Relaxed structures from a DFT study of interstitial H in amorphous In-Ga oxide (In:Ga = 2:1)

They can include metastable forms and reference structures, such as a clean host or a free molecule. Learned potentials proposed many of the starting structures, and made any amorphous part.

A periodic cell (Ga24HIn48O108, charge -1), relaxed in r2SCAN:
181
Lattice="13.2524 0 0 0 13.2524 0 0 0 13.2524" pbc="T T T"
O 13.127 0.881 0.169
O 6.49 11.024 0.193
O 10.456 2.241 0.568
Ga 12.264 2.587 0.646
Ga 0.539 5.225 0.605
O 10.592 6.723 0.618
O 12.088 4.455 0.665
O 11.73 11.341 0.73
In 4.052 0.182 0.794
Ga 10.299 4.939 0.82
O 4.811 9.046 0.781
O 9.363 9.59 0.817
O 1.816 3.922 0.861
Ga 3.709 7.531 0.902
O 1.052 10.086 0.951
O 3.186 11.608 1.021
O 7.481 6.755 1.227
O 8.364 12.78 1.316
Ga 12.426 12.892 1.32
O 4.513 5.965 1.428
O 2.727 1.631 1.477
In 3.732 3.934 1.603
In 9.282 7.77 1.832
O 7.54 2.538 1.93
In 9.883 11.305 1.879
In 0.537 8.282 1.986
In 9.331 1.252 2.115
O 0.871 6.226 2.075
Ga 1.712 11.313 2.118
In 6.604 11.458 2.224
Ga 6.047 6.549 2.346
O 12.876 2.4 2.397
O 2.819 8.296 2.36
O 5.365 13.217 2.397
O 9.709 5.195 2.525
O 11.043 13.213 2.531
O 0.526 12.7 2.627
O 11.559 7.859 2.732
In 1.402 1.512 3.121
O 4.652 3.089 3.219
O 8.227 10.672 3.242
In 6.216 1.631 3.449
O 5.69 7.986 3.436
Ga 4.148 9.171 3.377
In 8.249 4.275 3.617
O 6.364 5.239 3.629
O 5.234 10.663 3.597
O 2.633 10.913 3.603
O 10.053 2.629 3.753
O 0.272 9.524 3.763
O 10.918 10.795 3.787
Ga 11.88 2.908 3.889
In 1.109 5.154 3.929
O 8.931 7.657 3.857
Ga 11.743 9.17 3.986
O 8.678 0.325 4.091
In 10.812 6.239 4.077
O 12.28 4.675 4.205
In 4.096 12.353 4.224
O 3.314 5.571 4.301
O 1.619 3.193 4.446
Ga 4.834 4.511 4.442
In 12.092 12.555 4.363
O 2.702 0.647 4.477
O 12.529 1.377 4.836
O 7.453 2.754 4.803
In 7.261 8.299 4.843
O 5.692 0.246 4.907
In 9.039 11.597 4.905
O 0.832 6.903 5.026
Ga 9.005 1.809 5.132
O 9.405 5.144 5.222
O 3.499 8.866 5.177
In 1.586 10.261 5.292
O 11.335 7.98 5.41
In 2.998 2.252 5.795
In 2.774 6.987 5.777
O 0.169 11.771 5.788
O 4.662 3.507 5.938
O 10.712 12.257 6.069
O 6.352 9.477 6.232
O 8.907 9.822 6.175
O 3.201 11.53 6.164
O 6.966 6.587 6.26
Ga 8.647 5.879 6.675
O 8.09 12.338 6.706
In 6.169 0.188 6.841
O 9.79 1.736 6.777
In 13.074 7.606 6.767
Ga 10.221 8.714 6.764
In 4.442 9.93 6.786
In 12.832 1.467 6.868
O 1.407 8.951 6.981
O 4.185 1.103 7.271
Ga 7.44 10.617 7.279
O 1.584 1.48 7.387
O 12.224 3.357 7.436
O 4.011 6.61 7.395
O 1.429 5.859 7.467
Ga 9.835 13.213 7.455
O 9.294 7.375 7.567
O 11.798 9.258 7.613
In 12.419 11.524 7.609
O 5.657 11.598 7.638
Ga 5.818 6.516 7.717
In 2.743 12.847 7.706
O 11.965 6.185 7.816
O 6.918 1.772 7.851
In 5.158 2.986 7.947
Ga 13.197 4.849 7.961
O 11.739 0.281 8.111
O 9.203 4.784 8.087
O 3.2 3.818 8.338
O 6.166 4.79 8.302
In 10.349 3.037 8.416
O 1.153 11.582 8.594
Ga 2.898 5.709 8.681
O 3.863 9.768 8.758
In 1.777 9.516 9.039
O 7.42 10.189 9.036
O 6.03 7.658 9.124
O 9.128 13.239 9.143
O 11.071 11.106 9.15
In 1.85 2.619 9.333
In 10.423 6.201 9.295
O 0.616 4.295 9.585
Ga 11.492 9.395 9.626
In 7.619 4.486 9.674
O 2.354 7.561 9.74
In 5.418 11.034 9.683
O 3.544 12.657 9.67
In 7.477 1.123 9.782
O 8.772 2.782 9.82
In 7.947 8.315 9.755
O 10.119 8.221 9.883
O 5.542 2.407 10.091
O 13.222 8.953 10.066
O 0.845 1.049 10.219
O 3.951 5.688 10.246
O 11.054 3.979 10.289
O 8.43 6.269 10.299
In 10.553 12.508 10.528
In 4.411 7.742 10.583
O 6.278 12.775 10.582
In 1.62 12.379 10.661
O 11.986 6.346 10.797
In 4.477 0.81 10.982
O 11.014 1.194 11.057
O 3.013 2.711 11.108
Ga 12.727 4.554 11.053
In 4.637 4.068 11.226
In 0.98 7.452 11.364
O 4.784 9.861 11.359
O 1.729 10.444 11.429
O 12.765 12.275 11.376
Ga 12.749 0.988 11.49
O 6.705 4.424 11.64
O 7.738 9.351 11.622
O 11.03 9.747 11.67
In 9.803 2.745 11.75
O 8.048 1.496 12.011
O 9.201 11.876 11.96
O 13.126 2.889 12.082
O 0.812 5.505 12.087
O 5.919 7.442 12.073
In 11.072 7.644 12.143
O 2.794 0.266 12.229
H 9.084 7.514 12.296
Ga 9.266 10.081 12.287
In 7.652 6.229 12.388
In 12.947 10.377 12.493
O 2.819 7.867 12.554
Ga 6.126 9.294 12.648
In 7.379 12.746 12.583
In 1.897 2.192 12.809
O 9.036 4.425 12.847
O 5.629 0.811 12.862
In 3.164 10.036 12.894
O 13.02 8.21 12.967
In 6.797 2.741 13.168
O 4.804 3.389 13.218

A periodic cell (Ga24HIn48O108, charge -1), relaxed in HSE06:
181
Lattice="13.2524 0 0 0 13.2524 0 0 0 13.2524" pbc="T T T"
O 13.106 0.875 0.204
O 6.481 11.035 0.204
O 10.445 2.286 0.602
Ga 0.534 5.233 0.591
O 10.578 6.712 0.64
Ga 12.263 2.585 0.656
O 12.093 4.454 0.688
O 11.697 11.351 0.741
In 4.028 0.175 0.785
O 1.872 3.979 0.769
Ga 10.295 4.918 0.815
O 4.816 9.047 0.773
O 9.361 9.588 0.843
Ga 3.72 7.543 0.95
O 1.001 10.058 1.018
O 3.142 11.605 0.988
O 7.474 6.756 1.208
O 8.377 12.79 1.301
Ga 12.418 12.883 1.345
O 2.719 1.651 1.448
O 4.526 5.977 1.453
In 3.756 3.954 1.555
In 9.259 7.761 1.821
O 7.523 2.514 1.908
In 9.868 11.312 1.893
In 9.329 1.252 2.119
O 0.889 6.212 2.081
In 0.573 8.265 2.061
Ga 1.706 11.305 2.128
In 6.596 11.475 2.225
O 12.9 2.416 2.404
Ga 6.066 6.548 2.358
O 2.844 8.302 2.406
O 5.343 13.221 2.38
O 9.688 5.186 2.515
O 11.043 13.217 2.549
O 0.529 12.7 2.632
O 11.589 7.848 2.744
In 1.419 1.523 3.103
O 4.65 3.117 3.18
O 8.224 10.727 3.243
In 6.189 1.646 3.422
O 5.716 7.991 3.444
Ga 4.169 9.168 3.418
In 8.242 4.27 3.608
O 6.363 5.236 3.638
O 5.221 10.681 3.588
O 2.625 10.93 3.618
O 10.057 2.631 3.745
O 8.921 7.667 3.841
O 0.283 9.486 3.823
O 10.925 10.8 3.789
Ga 11.881 2.914 3.881
In 1.108 5.148 3.949
Ga 11.741 9.175 3.983
O 8.709 0.327 4.099
In 10.81 6.239 4.05
O 12.277 4.683 4.187
In 4.089 12.365 4.219
O 3.304 5.577 4.333
O 2.719 0.672 4.447
Ga 4.814 4.509 4.434
In 12.073 12.574 4.382
O 1.619 3.189 4.453
O 7.455 2.742 4.766
O 5.696 0.251 4.873
O 12.505 1.391 4.851
In 7.268 8.28 4.864
In 9.037 11.611 4.915
Ga 9.013 1.818 5.123
O 0.838 6.865 5.077
O 9.41 5.134 5.188
O 3.513 8.865 5.204
In 1.585 10.29 5.309
O 11.329 7.992 5.399
In 2.986 2.239 5.804
In 2.772 6.996 5.802
O 0.155 11.779 5.789
O 4.654 3.484 5.921
O 10.702 12.27 6.073
O 6.357 9.482 6.223
O 8.899 9.839 6.18
O 3.197 11.552 6.16
O 6.984 6.574 6.267
Ga 8.665 5.855 6.643
In 13.054 7.654 6.749
Ga 10.229 8.751 6.75
O 8.086 12.343 6.704
In 6.168 0.182 6.801
O 9.77 1.767 6.785
In 4.456 9.965 6.769
In 12.836 1.519 6.864
O 1.407 8.953 6.975
O 4.181 1.081 7.243
Ga 7.432 10.629 7.278
O 1.576 1.47 7.399
O 12.23 3.399 7.434
O 4.036 6.551 7.375
Ga 9.843 13.246 7.448
O 1.478 5.835 7.512
O 9.34 7.351 7.469
O 11.796 9.315 7.585
O 5.659 11.617 7.619
In 12.436 11.566 7.617
Ga 5.838 6.49 7.716
In 2.752 12.841 7.724
O 6.903 1.739 7.841
O 12.012 6.234 7.833
In 5.175 2.955 7.925
Ga 13.213 4.879 7.987
O 11.745 0.317 8.078
O 9.231 4.803 8.09
O 3.214 3.73 8.333
O 6.17 4.765 8.315
In 10.365 3.058 8.428
Ga 2.966 5.595 8.629
O 1.164 11.581 8.605
O 3.851 9.84 8.716
In 1.783 9.517 9.026
O 7.365 10.197 9.034
O 6.017 7.654 9.105
O 9.138 13.242 9.138
In 10.366 6.336 9.2
O 11.172 11.143 9.204
In 1.825 2.594 9.355
O 0.607 4.271 9.598
Ga 11.509 9.407 9.63
In 7.644 4.497 9.673
O 10.043 8.342 9.75
In 5.395 11.053 9.668
O 3.531 12.669 9.685
In 7.474 1.118 9.765
O 8.759 2.78 9.804
O 2.429 7.669 9.824
In 7.891 8.355 9.799
O 13.222 8.866 10.006
O 5.539 2.384 10.079
O 3.922 5.661 10.232
O 0.834 1.031 10.255
O 11.106 3.758 10.329
O 8.402 6.31 10.258
In 10.511 12.489 10.544
In 4.438 7.717 10.572
O 6.276 12.778 10.573
In 1.619 12.358 10.687
O 11.763 6.241 10.77
In 4.481 0.806 10.986
Ga 12.68 4.528 11.041
O 3.021 2.708 11.095
O 10.995 1.092 11.204
In 4.658 4.047 11.189
O 4.785 9.86 11.347
In 1.058 7.517 11.399
O 12.818 12.242 11.436
Ga 12.75 0.946 11.538
O 1.713 10.421 11.462
O 6.716 4.428 11.614
O 7.736 9.347 11.655
O 11.036 9.683 11.68
In 9.803 2.713 11.75
O 9.174 11.824 11.948
O 8.037 1.484 11.999
O 5.934 7.444 12.045
O 13.152 2.875 12.117
O 0.677 5.583 12.067
O 2.798 0.279 12.225
In 11.121 7.594 12.172
H 9.113 7.509 12.264
Ga 9.284 10.04 12.309
In 7.667 6.225 12.37
In 12.932 10.371 12.548
O 2.813 7.867 12.631
Ga 6.117 9.302 12.646
In 7.376 12.733 12.578
In 1.901 2.206 12.787
O 9.05 4.43 12.816
O 5.616 0.796 12.861
O 13.03 8.215 12.941
In 3.182 10.024 12.881
In 6.794 2.715 13.151
O 4.836 3.411 13.188

A periodic cell (Ga24HIn48O108, charge -1), relaxed in r2SCAN:
181
Lattice="13.2524 0 0 0 13.2524 0 0 0 13.2524" pbc="T T T"
O 9.849 6.772 0.082
O 6.698 10.888 0.132
O 13.089 0.956 0.2
O 10.441 2.285 0.566
O 11.974 4.643 0.602
Ga 12.222 2.707 0.666
Ga 10.161 5.013 0.741
Ga 0.503 5.342 0.654
O 4.849 9.092 0.695
Ga 3.873 7.506 0.775
O 9.483 9.585 0.816
O 1.445 10.347 0.807
O 11.866 11.32 0.788
In 3.85 0.038 0.873
O 1.715 4.009 0.999
O 7.382 6.85 1.232
O 8.399 12.774 1.277
Ga 12.461 12.933 1.343
O 4.524 5.934 1.441
O 2.769 1.786 1.482
In 3.704 3.906 1.625
O 7.54 2.526 1.942
In 9.159 7.822 1.892
In 0.903 8.468 1.872
In 9.942 11.312 1.87
Ga 1.985 11.726 1.992
In 9.329 1.259 2.107
O 0.747 6.373 2.114
In 6.657 11.455 2.196
O 2.96 8.229 2.276
O 12.845 2.499 2.399
Ga 6.013 6.521 2.403
O 5.383 13.167 2.352
O 9.631 5.296 2.454
O 11.026 13.214 2.501
O 11.235 7.78 2.608
O 0.492 12.782 2.711
In 1.403 1.575 3.1
O 4.667 3.079 3.239
O 8.276 10.664 3.196
In 6.198 1.6 3.421
Ga 4.16 9.178 3.359
O 5.657 7.967 3.471
O 5.251 10.661 3.547
O 2.637 10.848 3.475
In 8.248 4.246 3.603
O 0.246 9.41 3.628
O 10.026 2.669 3.738
O 6.374 5.223 3.663
Ga 11.712 9.082 3.814
O 10.949 10.759 3.761
Ga 11.86 2.936 3.918
In 1.085 5.187 3.893
O 8.813 7.596 3.922
O 8.723 0.304 4.084
In 10.747 6.228 4.074
O 12.248 4.71 4.21
In 4.083 12.354 4.178
O 3.323 5.558 4.29
In 12.102 12.554 4.341
O 2.713 0.681 4.446
O 1.58 3.224 4.456
Ga 4.837 4.484 4.464
O 7.438 2.722 4.792
O 5.727 0.181 4.868
O 12.474 1.399 4.855
In 7.184 8.235 4.915
In 9.054 11.566 4.894
O 0.851 6.905 5.04
Ga 8.998 1.799 5.121
O 3.482 8.868 5.145
O 9.398 5.102 5.24
In 1.569 10.226 5.184
O 11.342 7.973 5.344
O 0.159 11.699 5.736
In 2.969 2.268 5.8
In 2.792 6.973 5.763
O 4.646 3.508 5.973
O 3.187 11.538 6.094
O 10.72 12.245 6.053
O 8.899 9.822 6.182
O 6.961 6.511 6.277
O 6.341 9.441 6.3
Ga 8.669 5.879 6.695
Ga 10.22 8.694 6.709
In 4.424 9.963 6.748
O 8.102 12.321 6.701
In 6.173 0.173 6.81
O 9.779 1.742 6.772
In 13.075 7.603 6.756
In 12.81 1.47 6.887
O 1.389 8.976 6.943
O 4.181 1.066 7.218
Ga 7.456 10.604 7.317
O 1.567 1.471 7.376
O 4.017 6.58 7.387
Ga 9.82 13.21 7.434
O 12.198 3.357 7.479
O 1.41 5.843 7.461
O 9.266 7.406 7.59
O 11.778 9.23 7.594
In 12.409 11.501 7.564
O 5.69 11.588 7.649
Ga 5.812 6.411 7.715
In 2.736 12.837 7.677
O 6.901 1.743 7.858
O 11.956 6.206 7.86
In 5.123 2.918 7.983
Ga 13.177 4.854 7.984
O 11.713 0.251 8.101
O 9.209 4.829 8.144
O 3.161 3.78 8.306
O 6.169 4.704 8.328
In 10.318 3.038 8.426
O 1.134 11.601 8.557
Ga 2.88 5.676 8.656
O 3.851 9.803 8.711
In 1.783 9.528 9.013
O 6.133 7.512 9.134
O 7.454 10.146 9.084
O 9.116 13.246 9.131
O 11.127 11.074 9.173
In 1.821 2.625 9.355
In 10.481 6.159 9.409
O 0.6 4.33 9.615
Ga 11.526 9.349 9.602
In 7.638 4.528 9.708
O 2.403 7.55 9.688
In 8.029 8.25 9.699
In 5.406 11.021 9.68
O 3.522 12.665 9.67
In 7.433 1.112 9.788
O 8.755 2.778 9.821
O 10.173 8.18 9.956
O 13.242 8.851 10.017
O 5.435 2.271 10.118
O 0.726 1.089 10.161
O 3.953 5.626 10.195
O 11.03 4.047 10.321
O 8.515 6.252 10.493
In 4.48 7.631 10.521
In 10.562 12.521 10.483
In 1.584 12.441 10.612
O 6.298 12.727 10.62
O 12.053 6.375 10.904
In 4.46 0.66 11.138
O 11.002 1.2 11.072
O 2.903 2.815 11.144
Ga 12.742 4.575 11.107
In 4.617 4.003 11.206
O 4.991 9.618 11.205
In 1.048 7.421 11.307
O 1.728 10.434 11.262
O 12.766 12.309 11.396
Ga 12.737 1.021 11.537
O 6.669 4.369 11.589
O 11.118 9.732 11.717
In 9.761 2.724 11.757
O 7.956 8.896 11.783
O 9.176 11.797 11.864
O 8.021 1.474 11.996
O 13.073 2.955 12.135
O 0.863 5.53 12.137
O 2.588 0.37 12.243
O 5.84 7.266 12.17
In 11.284 7.719 12.267
Ga 9.308 10.042 12.291
In 7.618 6.148 12.465
O 2.859 7.845 12.501
In 13.048 10.467 12.496
Ga 6.225 9.121 12.615
In 7.402 12.758 12.581
In 3.215 9.989 12.675
O 4.327 11.745 12.667
In 1.863 2.304 12.858
O 8.861 4.3 12.918
H 5.227 11.398 12.912
O 5.587 0.825 12.98
O 13.182 8.298 13.062
In 6.745 2.704 13.185
O 4.793 3.457 13.226

A periodic cell (Ga24HIn48O108, charge -1), relaxed in HSE06:
181
Lattice="13.2524 0 0 0 13.2524 0 0 0 13.2524" pbc="T T T"
O 9.872 6.772 0.114
O 6.677 10.909 0.141
O 13.079 0.955 0.216
O 10.431 2.305 0.574
O 11.971 4.642 0.636
Ga 12.214 2.705 0.667
Ga 10.152 4.997 0.745
Ga 0.496 5.343 0.658
O 4.857 9.09 0.68
Ga 3.889 7.513 0.805
O 9.468 9.588 0.845
O 1.457 10.344 0.825
O 11.852 11.325 0.793
In 3.837 0.039 0.871
O 1.765 4.054 0.912
O 7.39 6.819 1.227
O 8.424 12.78 1.254
Ga 12.457 12.93 1.355
O 2.763 1.81 1.459
O 4.535 5.939 1.453
In 3.722 3.905 1.583
O 7.533 2.506 1.921
In 9.152 7.812 1.891
In 0.942 8.465 1.896
In 9.937 11.319 1.882
Ga 1.991 11.732 2.006
In 9.329 1.258 2.104
O 0.768 6.366 2.124
In 6.653 11.478 2.193
O 2.984 8.24 2.297
O 5.389 13.183 2.338
O 12.866 2.512 2.394
Ga 6.028 6.511 2.41
O 9.62 5.278 2.457
O 11.026 13.215 2.509
O 11.215 7.772 2.623
O 0.488 12.788 2.715
In 1.418 1.584 3.077
O 4.668 3.103 3.21
O 8.272 10.721 3.199
In 6.184 1.615 3.402
Ga 4.174 9.18 3.388
O 5.67 7.969 3.467
O 5.234 10.681 3.523
O 2.622 10.854 3.499
In 8.238 4.246 3.598
O 0.255 9.373 3.642
O 10.035 2.667 3.727
O 6.366 5.221 3.68
Ga 11.714 9.081 3.81
O 10.959 10.76 3.755
Ga 11.867 2.938 3.904
In 1.083 5.191 3.917
O 8.789 7.603 3.914
O 8.738 0.311 4.081
In 10.743 6.223 4.064
O 12.247 4.714 4.198
In 4.072 12.366 4.163
O 3.311 5.57 4.325
In 12.094 12.565 4.348
O 2.716 0.695 4.419
O 1.587 3.225 4.443
Ga 4.81 4.48 4.462
O 5.702 0.206 4.85
O 7.445 2.716 4.761
O 12.457 1.409 4.865
In 7.172 8.207 4.927
In 9.055 11.58 4.897
Ga 9.009 1.807 5.105
O 0.856 6.872 5.098
O 9.394 5.096 5.215
O 3.493 8.866 5.165
In 1.564 10.24 5.196
O 11.346 7.981 5.337
O 0.135 11.684 5.733
In 2.954 2.247 5.799
In 2.791 6.983 5.793
O 4.621 3.489 5.965
O 10.71 12.263 6.042
O 3.182 11.556 6.091
O 8.911 9.847 6.197
O 6.965 6.503 6.291
O 6.345 9.464 6.265
Ga 8.677 5.866 6.669
Ga 10.231 8.714 6.702
In 4.436 9.997 6.728
O 8.094 12.333 6.686
In 6.162 0.17 6.779
O 9.757 1.768 6.775
In 13.06 7.633 6.759
In 12.811 1.508 6.883
O 1.386 8.98 6.942
O 4.166 1.053 7.204
Ga 7.455 10.615 7.299
O 1.557 1.47 7.38
O 4.03 6.543 7.386
Ga 9.824 13.237 7.416
O 12.195 3.383 7.478
O 1.434 5.838 7.52
O 9.309 7.375 7.514
O 11.781 9.267 7.583
In 12.425 11.524 7.575
O 5.693 11.601 7.63
Ga 5.821 6.383 7.724
In 2.739 12.832 7.693
O 6.867 1.714 7.86
O 11.977 6.234 7.871
In 5.114 2.895 7.975
Ga 13.18 4.875 8.008
O 11.719 0.267 8.065
O 9.213 4.844 8.146
O 3.166 3.736 8.329
O 6.167 4.679 8.344
In 10.32 3.065 8.429
Ga 2.922 5.617 8.644
O 1.146 11.598 8.563
O 3.846 9.856 8.672
In 1.797 9.53 9.009
O 6.129 7.507 9.124
O 7.41 10.147 9.061
O 9.119 13.234 9.114
O 11.24 11.095 9.237
In 10.424 6.259 9.341
In 1.798 2.623 9.384
O 0.564 4.309 9.632
Ga 11.547 9.344 9.616
In 7.652 4.529 9.708
O 2.469 7.619 9.739
In 7.979 8.287 9.745
In 5.407 11.014 9.658
O 3.513 12.665 9.678
In 7.43 1.099 9.772
O 8.736 2.767 9.797
O 10.098 8.279 9.827
O 0.001 8.778 9.993
O 5.407 2.241 10.118
O 0.729 1.078 10.192
O 3.946 5.616 10.203
O 11.019 3.93 10.335
O 8.493 6.276 10.479
In 4.508 7.613 10.526
In 10.528 12.51 10.481
In 1.592 12.428 10.631
O 6.309 12.711 10.606
O 11.869 6.321 10.887
In 4.483 0.62 11.142
O 10.991 1.13 11.146
Ga 12.677 4.567 11.095
O 2.865 2.882 11.153
In 4.624 3.977 11.188
O 4.997 9.614 11.188
In 1.121 7.47 11.329
O 1.725 10.411 11.275
O 12.824 12.29 11.445
Ga 12.737 0.992 11.563
O 6.672 4.356 11.567
In 9.763 2.705 11.74
O 11.142 9.635 11.744
O 7.953 8.918 11.8
O 9.182 11.745 11.854
O 8.021 1.455 11.976
O 0.722 5.619 12.127
O 2.616 0.396 12.231
O 13.067 2.958 12.154
O 5.867 7.271 12.152
In 11.369 7.651 12.348
Ga 9.349 10.001 12.311
In 7.611 6.119 12.459
In 13.051 10.466 12.534
O 2.864 7.846 12.552
Ga 6.222 9.135 12.609
In 7.422 12.735 12.57
In 3.221 9.983 12.675
O 4.317 11.736 12.666
In 1.857 2.312 12.842
O 8.874 4.306 12.889
H 5.219 11.409 12.911
O 5.596 0.8 12.97
O 13.222 8.308 13.09
In 6.745 2.663 13.171
O 4.832 3.465 13.21

A periodic cell (Ga24In48O108), relaxed in r2SCAN:
180
Lattice="13.2524 0 0 0 13.2524 0 0 0 13.2524" pbc="T T T"
O 9.86 6.722 0.049
O 6.981 10.88 0.031
O 13.081 0.934 0.179
O 10.486 2.387 0.525
O 12.04 4.66 0.543
Ga 12.276 2.729 0.626
Ga 0.619 5.207 0.632
Ga 4.231 7.603 0.594
Ga 10.181 4.952 0.7
O 9.533 9.528 0.783
O 1.278 10.377 0.792
O 11.761 11.373 0.754
In 4.077 0.104 0.853
O 4.134 11.319 0.917
O 1.821 3.844 0.966
O 5.503 8.921 1.043
O 8.617 12.957 1.038
O 7.445 6.69 1.263
Ga 12.309 12.989 1.322
O 4.571 5.982 1.425
O 2.64 1.435 1.523
In 3.792 4.005 1.622
In 1.043 8.27 1.679
In 9.179 7.774 1.849
In 9.75 11.352 1.779
O 7.519 2.586 1.909
In 9.32 1.358 2.044
In 6.144 10.997 1.967
O 0.89 6.24 2.094
O 3.102 8.366 2.101
O 12.851 2.507 2.374
O 9.71 5.253 2.433
Ga 6.038 6.567 2.432
O 10.949 0.046 2.539
O 11.277 7.732 2.544
Ga 1.121 11.085 2.459
O 5.402 13.097 2.46
O 0.318 12.723 2.718
O 8.032 10.797 3.022
In 1.324 1.511 3.165
O 4.635 3.033 3.224
O 0.249 9.541 3.286
In 6.297 1.532 3.431
Ga 4.155 9.044 3.469
In 8.245 4.311 3.571
O 6.352 5.21 3.645
Ga 11.69 9.139 3.639
O 10.838 10.758 3.627
O 2.516 10.958 3.572
O 10.015 2.673 3.729
O 5.637 7.878 3.65
O 5.144 10.575 3.773
Ga 11.842 2.942 3.884
In 1.113 5.145 3.946
O 8.821 7.602 3.882
O 8.447 0.433 4.02
In 10.788 6.242 4.046
O 12.274 4.702 4.215
In 4.047 12.361 4.164
O 3.323 5.546 4.292
In 11.935 12.57 4.337
Ga 4.847 4.447 4.449
O 2.548 0.557 4.536
O 1.615 3.181 4.476
In 8.812 11.633 4.744
O 12.505 1.401 4.802
O 7.407 2.835 4.79
O 5.407 0.463 4.983
O 0.853 6.936 5.028
In 7.238 8.228 4.98
Ga 8.934 1.867 5.101
O 9.429 5.145 5.222
O 11.388 8.082 5.242
O 3.386 8.818 5.211
In 1.626 10.254 5.348
In 3.074 2.173 5.733
O 0.003 11.55 5.657
In 2.784 6.879 5.836
O 10.509 12.299 5.873
O 4.6 3.556 6.002
O 8.824 9.842 6.049
O 3.193 11.506 6.192
O 6.981 6.497 6.305
O 6.318 9.331 6.42
Ga 10.209 8.777 6.589
O 7.988 12.317 6.633
O 9.779 1.783 6.72
Ga 8.708 5.914 6.689
In 13.032 7.636 6.72
In 6.115 0.169 6.832
In 12.859 1.507 6.827
In 4.418 9.902 6.817
O 1.338 8.997 7.026
Ga 7.426 10.6 7.3
Ga 9.811 13.236 7.336
O 4.167 1.115 7.352
O 1.587 1.495 7.398
O 12.23 3.367 7.474
O 1.484 5.816 7.456
O 4.037 6.638 7.465
O 9.274 7.495 7.507
O 11.743 9.242 7.563
In 12.446 11.46 7.572
O 5.646 11.564 7.655
In 2.749 12.865 7.717
O 6.915 1.756 7.813
Ga 5.842 6.47 7.753
O 11.739 0.197 7.926
O 12.003 6.212 7.862
In 5.169 2.976 7.975
Ga 13.228 4.862 7.979
O 9.246 4.891 8.149
In 10.324 3.084 8.363
O 6.182 4.762 8.366
O 3.258 3.831 8.48
O 1.154 11.603 8.553
Ga 2.913 5.704 8.735
O 3.905 9.699 8.826
O 9.143 0.02 9.038
In 1.785 9.546 9.071
O 7.486 10.165 9.078
O 11.126 11.071 9.142
O 6.139 7.553 9.204
In 1.861 2.613 9.349
In 10.545 6.122 9.443
O 0.651 4.322 9.61
In 8.086 8.248 9.631
Ga 11.518 9.349 9.591
In 7.475 1.143 9.739
In 7.636 4.543 9.745
O 2.366 7.572 9.722
In 5.441 11.047 9.7
O 3.547 12.64 9.687
O 8.789 2.819 9.769
O 10.211 8.132 9.938
O 5.534 2.376 10.108
O 13.236 8.923 10.063
O 0.807 1.078 10.229
O 11.086 4.071 10.312
O 3.92 5.728 10.321
In 10.544 12.524 10.431
O 8.524 6.259 10.496
In 4.435 7.794 10.515
In 1.605 12.421 10.625
O 6.294 12.783 10.563
O 12.152 6.384 10.921
In 4.49 0.777 11.035
O 11.015 1.21 10.999
Ga 12.816 4.575 11.119
O 2.998 2.611 11.158
In 4.58 4.039 11.207
In 1.06 7.441 11.345
O 1.753 10.455 11.304
O 4.946 9.83 11.386
O 12.757 12.309 11.353
Ga 12.73 1.014 11.517
O 6.621 4.466 11.626
In 9.792 2.743 11.709
O 11.088 9.709 11.701
O 9.137 11.743 11.711
O 7.968 8.781 11.757
O 8.028 1.525 11.916
O 13.153 2.938 12.119
O 0.993 5.514 12.137
O 5.674 7.348 12.246
O 2.786 0.131 12.288
In 11.274 7.705 12.259
Ga 9.251 10.031 12.282
In 7.593 6.234 12.45
In 12.962 10.488 12.482
In 7.439 12.785 12.542
O 2.933 8.072 12.578
Ga 6.309 9.228 12.619
In 3.171 10.209 12.808
O 5.646 0.79 12.896
In 1.927 2.106 12.891
O 8.851 4.29 12.866
O 13.192 8.264 13.039
In 6.8 2.775 13.137
O 4.761 3.349 13.213
